Relaxed structures from a DFT study of Ni(EtCp)2 adsorbed on bare Cu(111)

They can include metastable forms and reference structures, such as a clean host or a free molecule. Learned potentials proposed many of the starting structures, and made any amorphous part.

A slab (C14Cu108H18Ni, net moment 1.8 μB), relaxed in r2SCAN+rVV10 with the first 54 atoms held:
141
Lattice="13.0813 0 0 -6.5407 11.3288 0 0 0 30" pbc="T T F"
Cu 2.907 0 5
Cu 7.267 0 5
Cu 11.628 0 5
Cu 0.727 1.259 5
Cu 5.087 1.259 5
Cu 9.448 1.259 5
Cu -1.454 2.518 5
Cu 2.907 2.518 5
Cu 7.267 2.518 5
Cu 0.727 3.776 5
Cu 5.087 3.776 5
Cu 9.448 3.776 5
Cu -1.454 5.035 5
Cu 2.907 5.035 5
Cu 7.267 5.035 5
Cu -3.634 6.294 5
Cu 0.727 6.294 5
Cu 5.087 6.294 5
Cu -1.454 7.553 5
Cu 2.907 7.553 5
Cu 7.267 7.553 5
Cu -3.634 8.811 5
Cu 0.727 8.811 5
Cu 5.087 8.811 5
Cu -5.814 10.07 5
Cu -1.454 10.07 5
Cu 2.907 10.07 5
Cu 1.454 0 7.056
Cu 5.814 0 7.056
Cu 10.174 0 7.056
Cu -0.727 1.259 7.056
Cu 3.634 1.259 7.056
Cu 7.994 1.259 7.056
Cu 1.454 2.518 7.056
Cu 5.814 2.518 7.056
Cu 10.174 2.518 7.056
Cu -0.727 3.776 7.056
Cu 3.634 3.776 7.056
Cu 7.994 3.776 7.056
Cu -2.907 5.035 7.056
Cu 1.454 5.035 7.056
Cu 5.814 5.035 7.056
Cu -0.727 6.294 7.056
Cu 3.634 6.294 7.056
Cu 7.994 6.294 7.056
Cu -2.907 7.553 7.056
Cu 1.454 7.553 7.056
Cu 5.814 7.553 7.056
Cu -5.087 8.811 7.056
Cu -0.727 8.811 7.056
Cu 3.634 8.811 7.056
Cu -2.907 10.07 7.056
Cu 1.454 10.07 7.056
Cu 5.814 10.07 7.056
Cu 2.172 1.246 9.101
Cu 10.894 1.249 9.093
Cu 6.531 1.251 9.093
Cu -0.009 2.502 9.101
Cu 4.351 2.506 9.101
Cu 8.709 2.509 9.093
Cu 2.169 3.762 9.097
Cu 6.531 3.767 9.1
Cu 10.892 3.762 9.1
Cu -0.011 5.017 9.094
Cu 4.352 5.02 9.096
Cu 8.713 5.023 9.1
Cu -2.188 6.278 9.098
Cu 2.173 6.28 9.1
Cu 6.536 6.282 9.097
Cu -0.008 7.54 9.101
Cu 4.352 7.539 9.1
Cu 8.716 7.54 9.1
Cu -2.19 8.798 9.097
Cu 2.177 8.801 9.134
Cu 6.535 8.8 9.097
Cu -4.365 10.058 9.099
Cu -0.009 10.056 9.098
Cu 4.344 10.059 9.113
Cu -2.189 11.319 9.097
Cu 2.176 11.309 9.109
Cu 6.537 11.315 9.094
Cu 11.632 0.001 11.122
Cu 0.718 1.243 11.144
Cu 5.071 1.243 11.141
Cu 9.441 1.264 11.118
Cu 2.894 2.496 11.141
Cu 7.255 2.503 11.138
Cu 11.619 2.505 11.147
Cu 0.714 3.755 11.141
Cu 5.077 3.754 11.142
Cu 9.437 3.762 11.143
Cu -1.467 5.015 11.139
Cu 2.898 4.999 11.135
Cu 7.26 5.014 11.141
Cu 0.71 6.264 11.123
Cu 5.09 6.259 11.13
Cu 9.436 6.275 11.141
Cu -1.478 7.532 11.134
Cu 2.91 7.497 11.146
Cu 7.26 7.532 11.141
Cu -3.649 8.793 11.142
Cu 0.689 8.794 11.144
Cu 5.091 8.789 11.119
Cu -1.481 10.054 11.133
Cu 7.258 10.054 11.139
Cu -3.649 11.31 11.142
Cu 0.696 11.327 11.113
Cu 2.891 10.065 11.198
H 0.54 6.23 13.529
H 4.644 9.279 13.598
C 2.527 10.031 13.593
H 2.649 11.105 13.555
C 3.585 9.067 13.664
C 1.3 9.345 13.879
C 3.002 7.801 13.967
H -1.223 7.937 13.965
H 0.329 9.812 13.957
H 3.541 6.874 14.099
C 1.589 7.97 14.117
C 0.613 6.88 14.42
H 11.313 0.243 14.659
C -0.777 7.372 14.79
H -1.438 6.531 15
H 1.025 6.24 15.206
H -0.388 1.012 15.431
C 11.709 0.581 15.618
Ni 2.616 9.165 15.586
H -0.748 8.02 15.669
H 11.062 1.382 15.982
H 5.946 9.996 16.245
C 5.263 10.764 16.621
H 8.999 0.439 16.793
C 3.958 10.117 16.97
C 2.674 10.738 17.034
C 3.776 8.749 17.335
H 4.558 8.005 17.363
C 1.718 9.764 17.438
H 5.718 11.137 17.547
C 2.4 8.531 17.624
H 0.659 9.929 17.557
H 1.95 7.594 17.913

A slab (C14Cu108H18Ni, net moment 1.8 μB), relaxed in r2SCAN+rVV10 with the first 54 atoms held:
141
Lattice="13.0813 0 0 -6.5407 11.3288 0 0 0 30" pbc="T T F"
Cu 2.907 0 5
Cu 7.267 0 5
Cu 11.628 0 5
Cu 0.727 1.259 5
Cu 5.087 1.259 5
Cu 9.448 1.259 5
Cu -1.454 2.518 5
Cu 2.907 2.518 5
Cu 7.267 2.518 5
Cu 0.727 3.776 5
Cu 5.087 3.776 5
Cu 9.448 3.776 5
Cu -1.454 5.035 5
Cu 2.907 5.035 5
Cu 7.267 5.035 5
Cu -3.634 6.294 5
Cu 0.727 6.294 5
Cu 5.087 6.294 5
Cu -1.454 7.553 5
Cu 2.907 7.553 5
Cu 7.267 7.553 5
Cu -3.634 8.811 5
Cu 0.727 8.811 5
Cu 5.087 8.811 5
Cu -5.814 10.07 5
Cu -1.454 10.07 5
Cu 2.907 10.07 5
Cu 1.454 0 7.056
Cu 5.814 0 7.056
Cu 10.174 0 7.056
Cu -0.727 1.259 7.056
Cu 3.634 1.259 7.056
Cu 7.994 1.259 7.056
Cu 1.454 2.518 7.056
Cu 5.814 2.518 7.056
Cu 10.174 2.518 7.056
Cu -0.727 3.776 7.056
Cu 3.634 3.776 7.056
Cu 7.994 3.776 7.056
Cu -2.907 5.035 7.056
Cu 1.454 5.035 7.056
Cu 5.814 5.035 7.056
Cu -0.727 6.294 7.056
Cu 3.634 6.294 7.056
Cu 7.994 6.294 7.056
Cu -2.907 7.553 7.056
Cu 1.454 7.553 7.056
Cu 5.814 7.553 7.056
Cu -5.087 8.811 7.056
Cu -0.727 8.811 7.056
Cu 3.634 8.811 7.056
Cu -2.907 10.07 7.056
Cu 1.454 10.07 7.056
Cu 5.814 10.07 7.056
Cu 2.172 1.25 9.094
Cu 6.538 1.243 9.106
Cu 10.898 1.245 9.094
Cu -0.007 2.505 9.101
Cu 4.352 2.507 9.096
Cu 8.716 2.508 9.094
Cu 2.171 3.766 9.099
Cu 6.53 3.768 9.095
Cu 10.893 3.762 9.101
Cu -0.011 5.02 9.098
Cu 4.35 5.025 9.1
Cu 8.711 5.02 9.101
Cu -2.191 6.277 9.096
Cu 2.171 6.278 9.097
Cu 6.533 6.28 9.101
Cu -0.01 7.536 9.095
Cu 4.355 7.54 9.098
Cu 8.713 7.534 9.095
Cu -2.184 8.802 9.11
Cu 2.173 8.797 9.096
Cu 6.536 8.797 9.099
Cu -4.369 10.054 9.093
Cu -0.01 10.065 9.138
Cu 4.358 10.058 9.093
Cu -2.186 11.309 9.106
Cu 2.167 11.318 9.109
Cu 6.537 11.316 9.099
Cu 0.711 1.242 11.142
Cu 5.066 1.255 11.111
Cu 9.454 1.255 11.126
Cu 2.89 2.501 11.137
Cu 7.266 2.528 11.12
Cu 11.62 2.502 11.142
Cu 0.715 3.756 11.141
Cu 5.076 3.762 11.141
Cu 9.441 3.763 11.146
Cu -1.465 5.014 11.143
Cu 2.897 5.013 11.142
Cu 7.257 5.022 11.146
Cu 0.717 6.262 11.137
Cu 5.078 6.273 11.143
Cu 9.435 6.274 11.142
Cu -1.468 7.517 11.129
Cu 2.903 7.519 11.131
Cu 7.255 7.531 11.142
Cu -3.661 8.785 11.127
Cu 0.727 8.762 11.126
Cu 5.081 8.788 11.135
Cu 2.912 10.046 11.115
Cu 7.251 10.049 11.141
Cu -3.671 11.312 11.118
Cu 5.08 11.312 11.136
Cu 7.279 0.005 11.188
Cu -1.483 10.04 11.183
H 3.074 9.809 13.381
H 5.084 0.857 13.457
C -0.805 11.326 13.553
C 7.16 0.036 13.709
H 7.769 0.93 13.728
H -2.255 9.633 13.781
C -1.231 9.977 13.753
H 2.318 7.522 14.027
C 1.074 10.045 14.041
C -0.072 9.196 14.054
H -0.07 8.137 14.259
C 2.492 9.662 14.31
H 6.233 2.641 14.747
C 2.676 8.23 14.782
H 3.731 8.015 14.955
H 2.927 10.369 15.025
H 6.81 4.099 15.544
Ni -0.28 10.708 15.566
C 6.325 3.138 15.715
H 2.129 8.044 15.71
H 5.317 3.338 16.083
H 8.148 2.163 16.335
H 4.348 1.207 16.664
C 7.126 2.296 16.703
C 5.169 0.571 16.958
C 6.544 0.949 17.002
C -1.478 10.529 17.33
H -2.39 9.954 17.372
C 0.739 11.123 17.404
H 1.813 11.076 17.513
H 7.222 2.848 17.646
C -0.171 10.049 17.608
H 0.088 9.043 17.898

A slab (C14Cu108H18Ni, net moment 1.8 μB), relaxed in r2SCAN+rVV10 with the first 54 atoms held:
141
Lattice="13.0813 0 0 -6.5407 11.3288 0 0 0 30" pbc="T T F"
Cu 2.907 0 5
Cu 7.267 0 5
Cu 11.628 0 5
Cu 0.727 1.259 5
Cu 5.087 1.259 5
Cu 9.448 1.259 5
Cu -1.454 2.518 5
Cu 2.907 2.518 5
Cu 7.267 2.518 5
Cu 0.727 3.776 5
Cu 5.087 3.776 5
Cu 9.448 3.776 5
Cu -1.454 5.035 5
Cu 2.907 5.035 5
Cu 7.267 5.035 5
Cu -3.634 6.294 5
Cu 0.727 6.294 5
Cu 5.087 6.294 5
Cu -1.454 7.553 5
Cu 2.907 7.553 5
Cu 7.267 7.553 5
Cu -3.634 8.811 5
Cu 0.727 8.811 5
Cu 5.087 8.811 5
Cu -5.814 10.07 5
Cu -1.454 10.07 5
Cu 2.907 10.07 5
Cu 1.454 0 7.056
Cu 5.814 0 7.056
Cu 10.174 0 7.056
Cu -0.727 1.259 7.056
Cu 3.634 1.259 7.056
Cu 7.994 1.259 7.056
Cu 1.454 2.518 7.056
Cu 5.814 2.518 7.056
Cu 10.174 2.518 7.056
Cu -0.727 3.776 7.056
Cu 3.634 3.776 7.056
Cu 7.994 3.776 7.056
Cu -2.907 5.035 7.056
Cu 1.454 5.035 7.056
Cu 5.814 5.035 7.056
Cu -0.727 6.294 7.056
Cu 3.634 6.294 7.056
Cu 7.994 6.294 7.056
Cu -2.907 7.553 7.056
Cu 1.454 7.553 7.056
Cu 5.814 7.553 7.056
Cu -5.087 8.811 7.056
Cu -0.727 8.811 7.056
Cu 3.634 8.811 7.056
Cu -2.907 10.07 7.056
Cu 1.454 10.07 7.056
Cu 5.814 10.07 7.056
Cu 2.173 1.247 9.097
Cu 6.537 1.249 9.092
Cu 10.895 1.246 9.101
Cu -0.009 2.507 9.099
Cu 4.35 2.51 9.093
Cu 8.714 2.504 9.101
Cu 2.171 3.767 9.099
Cu 6.532 3.762 9.102
Cu 10.891 3.762 9.099
Cu -0.009 5.02 9.098
Cu 4.353 5.022 9.101
Cu 8.711 5.019 9.097
Cu -2.191 6.276 9.094
Cu 2.175 6.281 9.098
Cu 6.533 6.276 9.096
Cu -0.007 7.536 9.091
Cu 4.356 7.538 9.099
Cu 8.717 7.542 9.11
Cu -2.189 8.807 9.136
Cu 2.178 8.799 9.093
Cu 6.532 8.794 9.094
Cu -4.366 10.05 9.105
Cu -0.015 10.059 9.109
Cu 4.358 10.057 9.099
Cu -2.181 11.311 9.109
Cu 2.179 11.315 9.093
Cu 6.534 11.319 9.094
Cu 0.711 1.242 11.137
Cu 9.441 1.243 11.141
Cu 5.089 1.272 11.113
Cu 2.897 2.504 11.139
Cu 7.262 2.504 11.146
Cu 11.617 2.498 11.14
Cu 0.717 3.755 11.142
Cu 5.078 3.764 11.146
Cu 9.437 3.756 11.143
Cu -1.462 5.005 11.139
Cu 2.898 5.014 11.142
Cu 7.256 5.015 11.143
Cu 0.724 6.263 11.134
Cu 5.076 6.273 11.142
Cu 9.435 6.262 11.134
Cu -1.454 7.503 11.12
Cu 2.901 7.529 11.137
Cu 7.244 7.527 11.131
Cu 0.73 8.782 11.11
Cu 5.072 8.789 11.142
Cu 2.901 10.05 11.134
Cu 7.231 10.051 11.118
Cu -3.654 11.321 11.112
Cu 0.735 11.324 11.12
Cu 5.072 11.311 11.142
Cu -3.66 8.78 11.178
Cu -1.439 10.067 11.2
H -3.579 11.023 13.382
H 0.668 7.873 13.524
C -2.947 10.151 13.507
H -0.899 11.057 13.638
C -1.517 10.171 13.665
C -3.402 8.835 13.826
H 1.347 10.253 13.811
H -4.433 8.514 13.861
C -1.098 8.876 14.113
C -2.264 8.06 14.197
C 0.303 8.443 14.397
H 4.252 1.547 14.469
H -2.278 7.018 14.48
C 1.266 9.587 14.676
H 2.267 9.206 14.879
H 4.964 3.015 15.125
H 0.294 7.728 15.226
C 4.397 2.121 15.388
H 0.939 10.182 15.531
Ni -2.442 9.69 15.572
H 3.414 2.443 15.735
H 6.139 1.063 16.1
H 2.285 0.409 16.406
C 5.131 1.308 16.45
C -3.493 11.082 16.797
C 4.444 0.041 16.861
H 5.272 1.93 17.342
C -3.709 9.766 17.297
H -4.66 9.26 17.357
C -1.459 10.214 17.405
H -0.398 10.106 17.573
C -2.449 9.23 17.675
H -2.272 8.243 18.074

A slab (C14Cu108H18Ni, net moment 1.8 μB), relaxed in r2SCAN+rVV10 with the first 54 atoms held:
141
Lattice="13.0813 0 0 -6.5407 11.3288 0 0 0 30" pbc="T T F"
Cu 2.907 0 5
Cu 7.267 0 5
Cu 11.628 0 5
Cu 0.727 1.259 5
Cu 5.087 1.259 5
Cu 9.448 1.259 5
Cu -1.454 2.518 5
Cu 2.907 2.518 5
Cu 7.267 2.518 5
Cu 0.727 3.776 5
Cu 5.087 3.776 5
Cu 9.448 3.776 5
Cu -1.454 5.035 5
Cu 2.907 5.035 5
Cu 7.267 5.035 5
Cu -3.634 6.294 5
Cu 0.727 6.294 5
Cu 5.087 6.294 5
Cu -1.454 7.553 5
Cu 2.907 7.553 5
Cu 7.267 7.553 5
Cu -3.634 8.811 5
Cu 0.727 8.811 5
Cu 5.087 8.811 5
Cu -5.814 10.07 5
Cu -1.454 10.07 5
Cu 2.907 10.07 5
Cu 1.454 0 7.056
Cu 5.814 0 7.056
Cu 10.174 0 7.056
Cu -0.727 1.259 7.056
Cu 3.634 1.259 7.056
Cu 7.994 1.259 7.056
Cu 1.454 2.518 7.056
Cu 5.814 2.518 7.056
Cu 10.174 2.518 7.056
Cu -0.727 3.776 7.056
Cu 3.634 3.776 7.056
Cu 7.994 3.776 7.056
Cu -2.907 5.035 7.056
Cu 1.454 5.035 7.056
Cu 5.814 5.035 7.056
Cu -0.727 6.294 7.056
Cu 3.634 6.294 7.056
Cu 7.994 6.294 7.056
Cu -2.907 7.553 7.056
Cu 1.454 7.553 7.056
Cu 5.814 7.553 7.056
Cu -5.087 8.811 7.056
Cu -0.727 8.811 7.056
Cu 3.634 8.811 7.056
Cu -2.907 10.07 7.056
Cu 1.454 10.07 7.056
Cu 5.814 10.07 7.056
Cu 2.174 1.248 9.099
Cu 6.532 1.242 9.099
Cu 10.889 1.244 9.093
Cu -0.007 2.504 9.095
Cu 4.355 2.504 9.1
Cu 8.71 2.5 9.093
Cu 2.177 3.765 9.096
Cu 6.535 3.76 9.098
Cu 10.895 3.772 9.117
Cu -0.012 5.024 9.107
Cu 4.357 5.021 9.1
Cu 8.717 5.028 9.114
Cu -2.191 6.273 9.122
Cu 2.182 6.28 9.092
Cu 6.533 6.281 9.098
Cu -0.006 7.539 9.095
Cu 4.355 7.54 9.101
Cu 8.717 7.535 9.11
Cu -2.191 8.801 9.093
Cu 2.174 8.797 9.1
Cu 6.532 8.802 9.097
Cu -4.373 10.064 9.092
Cu -0.008 10.057 9.1
Cu 4.351 10.056 9.099
Cu -2.189 11.317 9.098
Cu 2.169 11.311 9.098
Cu 6.53 11.317 9.099
Cu 0.718 1.236 11.137
Cu 5.076 1.239 11.142
Cu 9.431 1.23 11.135
Cu 2.901 2.497 11.14
Cu 7.25 2.491 11.14
Cu 11.618 2.482 11.118
Cu 0.732 3.747 11.126
Cu 9.418 3.735 11.125
Cu 5.076 3.755 11.141
Cu 2.901 5.015 11.141
Cu 7.24 5.013 11.134
Cu 0.742 6.284 11.116
Cu 5.074 6.275 11.143
Cu 2.902 7.535 11.144
Cu 7.242 7.541 11.131
Cu -1.456 7.556 11.108
Cu -3.655 8.816 11.117
Cu 0.72 8.797 11.145
Cu 5.073 8.795 11.142
Cu 2.894 10.05 11.143
Cu -1.465 10.06 11.141
Cu 7.252 10.055 11.141
Cu -3.646 11.315 11.142
Cu 0.714 11.308 11.145
Cu 5.073 11.306 11.138
Cu -1.438 5.008 11.19
Cu 9.42 6.281 11.184
H -2.003 7.447 13.405
H 11.131 2.159 13.516
C -2.313 6.417 13.531
C -1.435 5.291 13.696
H -0.356 5.333 13.675
H 0.356 3.05 13.816
C 9.439 5.979 13.818
H 8.559 6.605 13.846
C -2.218 4.169 14.117
C 9.505 4.6 14.179
C 11.362 2.789 14.394
H 8.662 3.978 14.442
H 0.15 7.641 14.565
C -0.227 2.708 14.678
H 0.072 1.678 14.876
H 10.783 2.358 15.217
H 1.708 8.055 15.27
H 0.049 3.322 15.539
C 0.654 7.897 15.5
Ni -2.418 5.718 15.588
H 0.246 8.849 15.846
H 0.959 5.877 16.196
C 0.486 6.8 16.546
H -2.028 8.404 16.489
C -0.933 6.503 16.921
C -2.049 7.389 16.856
C -3.206 6.7 17.32
C -1.42 5.26 17.43
H 8.876 7.103 17.369
H 1.031 7.086 17.454
H -0.824 4.374 17.588
C -2.815 5.382 17.676
H 9.616 4.604 18.046

A slab (C14Cu108H18Ni, net moment 0.9 μB), relaxed in r2SCAN+rVV10 with the first 54 atoms held:
141
Lattice="13.0813 0 0 -6.5407 11.3288 0 0 0 30" pbc="T T F"
Cu 2.907 0 5
Cu 7.267 0 5
Cu 11.628 0 5
Cu 0.727 1.259 5
Cu 5.087 1.259 5
Cu 9.448 1.259 5
Cu -1.454 2.518 5
Cu 2.907 2.518 5
Cu 7.267 2.518 5
Cu 0.727 3.776 5
Cu 5.087 3.776 5
Cu 9.448 3.776 5
Cu -1.454 5.035 5
Cu 2.907 5.035 5
Cu 7.267 5.035 5
Cu -3.634 6.294 5
Cu 0.727 6.294 5
Cu 5.087 6.294 5
Cu -1.454 7.553 5
Cu 2.907 7.553 5
Cu 7.267 7.553 5
Cu -3.634 8.811 5
Cu 0.727 8.811 5
Cu 5.087 8.811 5
Cu -5.814 10.07 5
Cu -1.454 10.07 5
Cu 2.907 10.07 5
Cu 1.454 0 7.056
Cu 5.814 0 7.056
Cu 10.174 0 7.056
Cu -0.727 1.259 7.056
Cu 3.634 1.259 7.056
Cu 7.994 1.259 7.056
Cu 1.454 2.518 7.056
Cu 5.814 2.518 7.056
Cu 10.174 2.518 7.056
Cu -0.727 3.776 7.056
Cu 3.634 3.776 7.056
Cu 7.994 3.776 7.056
Cu -2.907 5.035 7.056
Cu 1.454 5.035 7.056
Cu 5.814 5.035 7.056
Cu -0.727 6.294 7.056
Cu 3.634 6.294 7.056
Cu 7.994 6.294 7.056
Cu -2.907 7.553 7.056
Cu 1.454 7.553 7.056
Cu 5.814 7.553 7.056
Cu -5.087 8.811 7.056
Cu -0.727 8.811 7.056
Cu 3.634 8.811 7.056
Cu -2.907 10.07 7.056
Cu 1.454 10.07 7.056
Cu 5.814 10.07 7.056
Cu 2.162 1.236 9.094
Cu 6.534 1.243 9.095
Cu 10.896 1.238 9.119
Cu -0.02 2.502 9.094
Cu 4.343 2.491 9.088
Cu 8.71 2.531 9.107
Cu 2.167 3.758 9.094
Cu 6.513 3.751 9.066
Cu 10.87 3.776 9.111
Cu -0.01 5.021 9.096
Cu 4.348 5.018 9.091
Cu 8.708 5.032 9.085
Cu -2.166 6.29 9.068
Cu 2.174 6.274 9.086
Cu 6.525 6.295 9.087
Cu 0.007 7.543 9.092
Cu 8.707 7.549 9.09
Cu 4.363 7.555 9.113
Cu -2.185 8.797 9.096
Cu 2.188 8.806 9.103
Cu -4.392 10.05 9.13
Cu -0.002 10.057 9.096
Cu 4.376 10.063 9.146
Cu -2.184 11.308 9.088
Cu 2.182 11.319 9.102
Cu 6.541 8.791 9.171
Cu 6.516 11.29 9.167
Cu 5.073 1.233 11.136
Cu 0.717 1.271 11.114
Cu 9.389 1.301 11.115
Cu 2.888 2.495 11.13
Cu 7.226 2.494 11.136
Cu 11.59 2.562 11.121
Cu 5.032 3.727 11.124
Cu 0.71 3.768 11.137
Cu -1.445 5.035 11.144
Cu 2.883 5.006 11.14
Cu 7.169 4.954 11.061
Cu 5.061 6.236 11.123
Cu -3.538 6.32 11.069
Cu 0.723 6.274 11.138
Cu 2.875 7.509 11.115
Cu -1.414 7.554 11.13
Cu -3.604 8.781 11.135
Cu 0.729 8.8 11.139
Cu -1.447 10.054 11.137
Cu 2.878 10.064 11.138
Cu -3.617 11.31 11.11
Cu 0.711 11.319 11.14
Cu 11.567 0.069 11.247
Cu 9.387 3.838 11.235
Cu 7.328 7.415 11.222
Cu 5.078 8.739 11.197
Cu -5.778 10.017 11.265
Ni 8.345 5.658 12.908
C 5.398 9.051 13.284
C 4.481 10.145 13.285
C 11.766 0.02 13.437
H 1.279 1.443 13.375
H 3.404 10.055 13.403
H 5.128 8.025 13.508
C 6.718 9.604 13.461
H -3.664 10.798 13.56
C 6.606 11.006 13.602
H 11.341 0.984 13.689
H 7.597 9.018 13.694
H 6.164 3.175 14.013
C 1.116 0.625 14.098
H 5.276 4.673 14.192
H 8.894 3.236 14.314
C -4.092 11.306 14.434
C 8.672 4.283 14.459
H -2.385 5.242 14.455
C 9.625 5.342 14.542
C 6.077 4.072 14.636
C 7.36 4.835 14.585
C 7.517 6.246 14.743
C 8.909 6.558 14.717
H 3.172 0.727 14.757
H -3.733 7.541 14.799
H 6.711 6.952 14.878
H 0.711 1.123 14.987
H -4.2 10.565 15.23
H 4.761 3.125 16.079
C 5.702 3.678 16.066
H 6.474 3.047 16.511
H 5.586 4.56 16.698

A slab (C14Cu108H18Ni, net moment 0.9 μB), relaxed in r2SCAN+rVV10 with the first 54 atoms held:
141
Lattice="13.0813 0 0 -6.5407 11.3288 0 0 0 30" pbc="T T F"
Cu 2.907 0 5
Cu 7.267 0 5
Cu 11.628 0 5
Cu 0.727 1.259 5
Cu 5.087 1.259 5
Cu 9.448 1.259 5
Cu -1.454 2.518 5
Cu 2.907 2.518 5
Cu 7.267 2.518 5
Cu 0.727 3.776 5
Cu 5.087 3.776 5
Cu 9.448 3.776 5
Cu -1.454 5.035 5
Cu 2.907 5.035 5
Cu 7.267 5.035 5
Cu -3.634 6.294 5
Cu 0.727 6.294 5
Cu 5.087 6.294 5
Cu -1.454 7.553 5
Cu 2.907 7.553 5
Cu 7.267 7.553 5
Cu -3.634 8.811 5
Cu 0.727 8.811 5
Cu 5.087 8.811 5
Cu -5.814 10.07 5
Cu -1.454 10.07 5
Cu 2.907 10.07 5
Cu 1.454 0 7.056
Cu 5.814 0 7.056
Cu 10.174 0 7.056
Cu -0.727 1.259 7.056
Cu 3.634 1.259 7.056
Cu 7.994 1.259 7.056
Cu 1.454 2.518 7.056
Cu 5.814 2.518 7.056
Cu 10.174 2.518 7.056
Cu -0.727 3.776 7.056
Cu 3.634 3.776 7.056
Cu 7.994 3.776 7.056
Cu -2.907 5.035 7.056
Cu 1.454 5.035 7.056
Cu 5.814 5.035 7.056
Cu -0.727 6.294 7.056
Cu 3.634 6.294 7.056
Cu 7.994 6.294 7.056
Cu -2.907 7.553 7.056
Cu 1.454 7.553 7.056
Cu 5.814 7.553 7.056
Cu -5.087 8.811 7.056
Cu -0.727 8.811 7.056
Cu 3.634 8.811 7.056
Cu -2.907 10.07 7.056
Cu 1.454 10.07 7.056
Cu 5.814 10.07 7.056
Cu 2.179 1.245 9.091
Cu 10.901 1.244 9.088
Cu -0.004 2.506 9.095
Cu 4.363 2.5 9.127
Cu 8.702 2.502 9.106
Cu 2.176 3.773 9.098
Cu 6.525 3.754 9.093
Cu 10.898 3.76 9.094
Cu -0.007 5.023 9.094
Cu 4.346 5.021 9.084
Cu 8.72 5.015 9.081
Cu -2.19 6.278 9.089
Cu 2.175 6.28 9.102
Cu 6.529 6.275 9.081
Cu -0.013 7.543 9.095
Cu 8.702 7.525 9.1
Cu 4.345 7.55 9.078
Cu -2.18 8.812 9.127
Cu 2.163 8.809 9.09
Cu 6.533 8.783 9.106
Cu -4.364 10.051 9.092
Cu -0.022 10.075 9.145
Cu 4.358 10.064 9.085
Cu 2.152 11.32 9.113
Cu 6.537 11.314 9.094
Cu 6.52 1.24 9.152
Cu -2.167 11.315 9.162
Cu 0.707 1.242 11.133
Cu 9.48 1.254 11.11
Cu 2.86 2.52 11.119
Cu 11.634 2.5 11.139
Cu 0.715 3.765 11.139
Cu 9.468 3.753 11.131
Cu -1.457 5.008 11.138
Cu 7.309 5.01 11.101
Cu 0.718 6.268 11.14
Cu 5.031 6.33 11.088
Cu 9.451 6.263 11.13
Cu -1.467 7.493 11.127
Cu 2.882 7.549 11.127
Cu -3.685 8.755 11.116
Cu 0.726 8.764 11.116
Cu 5.071 8.809 11.131
Cu 2.927 10.045 11.11
Cu 7.241 10.032 11.128
Cu -3.691 11.307 11.109
Cu 5.086 11.312 11.139
Cu 5.032 1.301 11.235
Cu 7.268 2.541 11.155
Cu 5.071 3.811 11.162
Cu 2.898 5.028 11.163
Cu 7.228 7.49 11.186
Cu 0.761 11.311 11.212
Cu -1.496 9.988 11.268
Ni 5.892 5.229 12.938
C 6.617 0.913 13.278
C 0.373 10.851 13.31
H -4.06 11.2 13.327
C 5.196 1.066 13.394
H 7.339 1.712 13.408
C -0.875 10.147 13.468
H 1.346 10.424 13.521
H -3.489 8.74 13.587
C -1.918 11.097 13.577
H 4.704 1.995 13.656
H 8.99 3.683 13.67
H -0.953 9.101 13.733
H 8.967 6.186 14.013
C -3.314 10.853 14.066
H 6.589 7.621 14.317
H 4.019 6.82 14.37
C -3.617 9.413 14.445
C 4.884 6.189 14.509
C 6.243 6.611 14.479
C 9.247 4.141 14.633
H 10.333 4.237 14.667
C 4.871 4.781 14.711
C 7.084 5.47 14.675
H 3.99 4.16 14.768
C 6.224 4.34 14.818
C 8.577 5.499 14.774
H -4.649 9.317 14.784
H 3.068 0.177 14.933
H 6.541 3.322 14.986
H -2.96 9.064 15.245
H 8.943 3.456 15.427
H 8.848 5.939 15.743

The free adsorbate (C14H18Ni, net moment 2 μB), relaxed in r2SCAN+rVV10:
33
C14H18Ni
Ni 0.001 0 0.003
C 0.431 -1.411 -1.575
C -0.982 -1.298 -1.434
C -1.918 -2.415 -1.092
C -3.211 -1.964 -0.425
C -1.322 0.059 -1.706
C -0.13 0.77 -2.017
C 0.955 -0.14 -1.937
H 1.003 -2.312 -1.415
H -1.395 -3.126 -0.445
H -2.159 -2.968 -2.008
H -3.836 -2.82 -0.168
H -3.002 -1.405 0.489
H -3.793 -1.318 -1.085
H -2.313 0.484 -1.665
H -0.064 1.822 -2.249
H 1.996 0.094 -2.099
C 1.039 -0.491 1.833
C 1.319 0.865 1.497
C 2.676 1.436 1.228
C 2.67 2.654 0.312
C 0.076 1.561 1.5
C -0.956 0.642 1.838
C -0.36 -0.629 2.045
H 1.772 -1.282 1.896
H 3.144 1.705 2.182
H 3.307 0.652 0.798
H 2.115 3.481 0.757
H 2.203 2.417 -0.645
H 3.686 3.004 0.123
H -0.066 2.605 1.265
H -2.009 0.87 1.902
H -0.877 -1.542 2.297
